Relaxed structures from a DFT study of SiSiSi adsorbed on Rh(211)

They can include metastable forms and reference structures, such as a clean host or a free molecule. Learned potentials proposed many of the starting structures, and made any amorphous part.

A slab (Rh72Si3), relaxed in rev-vdW-DF2 with the first 36 atoms held:
75
Lattice="10.4379 0 0 -2.0876 10.227 0 0 0 22.5" pbc="T T F"
Rh 9.394 0.852 6
Rh 7.307 2.557 6
Rh 5.219 4.261 6
Rh 3.131 5.966 6
Rh 1.044 7.67 6
Rh -1.044 9.375 6
Rh 3.479 0 6.778
Rh 1.392 1.704 6.778
Rh -0.696 3.409 6.778
Rh 7.654 5.114 6.778
Rh 5.567 6.818 6.778
Rh 3.479 8.523 6.778
Rh 5.915 0.852 7.556
Rh 3.827 2.557 7.556
Rh 1.74 4.261 7.556
Rh -0.348 5.966 7.556
Rh 8.002 7.67 7.556
Rh 5.915 9.375 7.556
Rh 0 0 8.334
Rh 8.35 1.704 8.334
Rh 6.263 3.409 8.334
Rh 4.175 5.114 8.334
Rh 2.088 6.818 8.334
Rh 0 8.523 8.334
Rh 2.436 0.852 9.112
Rh 0.348 2.557 9.112
Rh 8.698 4.261 9.112
Rh 6.611 5.966 9.112
Rh 4.523 7.67 9.112
Rh 2.436 9.375 9.112
Rh 6.959 0 9.89
Rh 4.871 1.704 9.89
Rh 2.783 3.409 9.89
Rh 0.696 5.114 9.89
Rh -1.392 6.818 9.89
Rh 6.959 8.523 9.89
Rh 9.366 0.855 10.616
Rh 7.298 2.546 10.645
Rh 5.227 4.234 10.616
Rh 3.137 5.94 10.608
Rh 1.034 7.658 10.591
Rh -1.07 9.375 10.608
Rh 1.379 1.681 11.426
Rh 9.728 3.387 11.42
Rh 7.636 5.095 11.42
Rh 5.546 6.801 11.426
Rh 3.463 8.5 11.435
Rh 1.373 10.206 11.435
Rh 5.904 0.84 12.189
Rh 3.824 2.538 12.193
Rh 1.736 4.257 12.195
Rh -0.352 5.961 12.21
Rh 7.999 7.665 12.195
Rh 5.897 9.367 12.193
Rh 2.106 6.82 12.924
Rh -0.002 8.541 12.924
Rh 10.387 0.048 12.964
Rh 8.335 1.712 13.043
Rh 6.273 3.395 13.043
Rh 4.233 5.073 12.964
Rh 0.342 2.59 13.729
Rh 8.699 4.262 13.713
Rh 6.645 5.967 13.729
Rh 2.37 0.804 13.868
Rh 4.489 7.596 13.868
Rh 2.397 9.327 13.87
Rh 4.83 1.648 14.43
Rh 4.824 10.176 14.43
Rh 2.793 3.384 14.461
Rh 0.777 5.188 14.545
Rh -1.335 6.913 14.545
Rh 6.932 8.527 14.461
Si 3.145 5.76 14.918
Si 0.984 7.597 14.928
Si -1.248 9.347 14.918

A slab (Rh72Si3), relaxed in rev-vdW-DF2 with the first 36 atoms held:
75
Lattice="10.4379 0 0 -2.0876 10.227 0 0 0 22.5" pbc="T T F"
Rh 9.394 0.852 6
Rh 7.307 2.557 6
Rh 5.219 4.261 6
Rh 3.131 5.966 6
Rh 1.044 7.67 6
Rh -1.044 9.375 6
Rh 3.479 0 6.778
Rh 1.392 1.704 6.778
Rh -0.696 3.409 6.778
Rh 7.654 5.114 6.778
Rh 5.567 6.818 6.778
Rh 3.479 8.523 6.778
Rh 5.915 0.852 7.556
Rh 3.827 2.557 7.556
Rh 1.74 4.261 7.556
Rh -0.348 5.966 7.556
Rh 8.002 7.67 7.556
Rh 5.915 9.375 7.556
Rh 0 0 8.334
Rh 8.35 1.704 8.334
Rh 6.263 3.409 8.334
Rh 4.175 5.114 8.334
Rh 2.088 6.818 8.334
Rh 0 8.523 8.334
Rh 2.436 0.852 9.112
Rh 0.348 2.557 9.112
Rh 8.698 4.261 9.112
Rh 6.611 5.966 9.112
Rh 4.523 7.67 9.112
Rh 2.436 9.375 9.112
Rh 6.959 0 9.89
Rh 4.871 1.704 9.89
Rh 2.783 3.409 9.89
Rh 0.696 5.114 9.89
Rh -1.392 6.818 9.89
Rh 6.959 8.523 9.89
Rh 9.384 0.845 10.648
Rh 3.128 5.951 10.641
Rh -1.066 9.364 10.634
Rh 7.298 2.542 10.653
Rh 5.209 4.244 10.654
Rh 1.036 7.654 10.66
Rh 1.379 1.687 11.391
Rh 9.728 3.391 11.399
Rh 7.636 5.089 11.405
Rh 5.555 6.795 11.393
Rh 3.464 8.505 11.424
Rh 1.365 10.194 11.395
Rh 5.912 0.835 12.176
Rh 3.826 2.553 12.174
Rh 1.739 4.27 12.187
Rh -0.347 5.962 12.198
Rh 7.992 7.665 12.181
Rh 5.915 9.382 12.192
Rh 10.432 0.016 13.016
Rh 8.353 1.695 13.03
Rh 6.266 3.391 13.035
Rh 4.183 5.096 13.03
Rh -0.035 8.562 13.033
Rh 2.127 6.81 13.079
Rh 2.42 0.875 13.703
Rh 0.335 2.517 13.692
Rh 8.693 4.23 13.704
Rh 6.595 5.909 13.685
Rh 4.586 7.631 13.779
Rh 2.393 9.439 13.796
Rh 4.826 1.719 14.43
Rh 2.746 3.377 14.419
Rh 6.921 0.054 14.504
Rh 0.668 5.023 14.469
Rh 8.973 6.742 14.476
Rh 7.048 8.485 14.481
Si 0.713 7.378 14.958
Si 2.983 7.877 15.443
Si 5.307 8.533 15.975
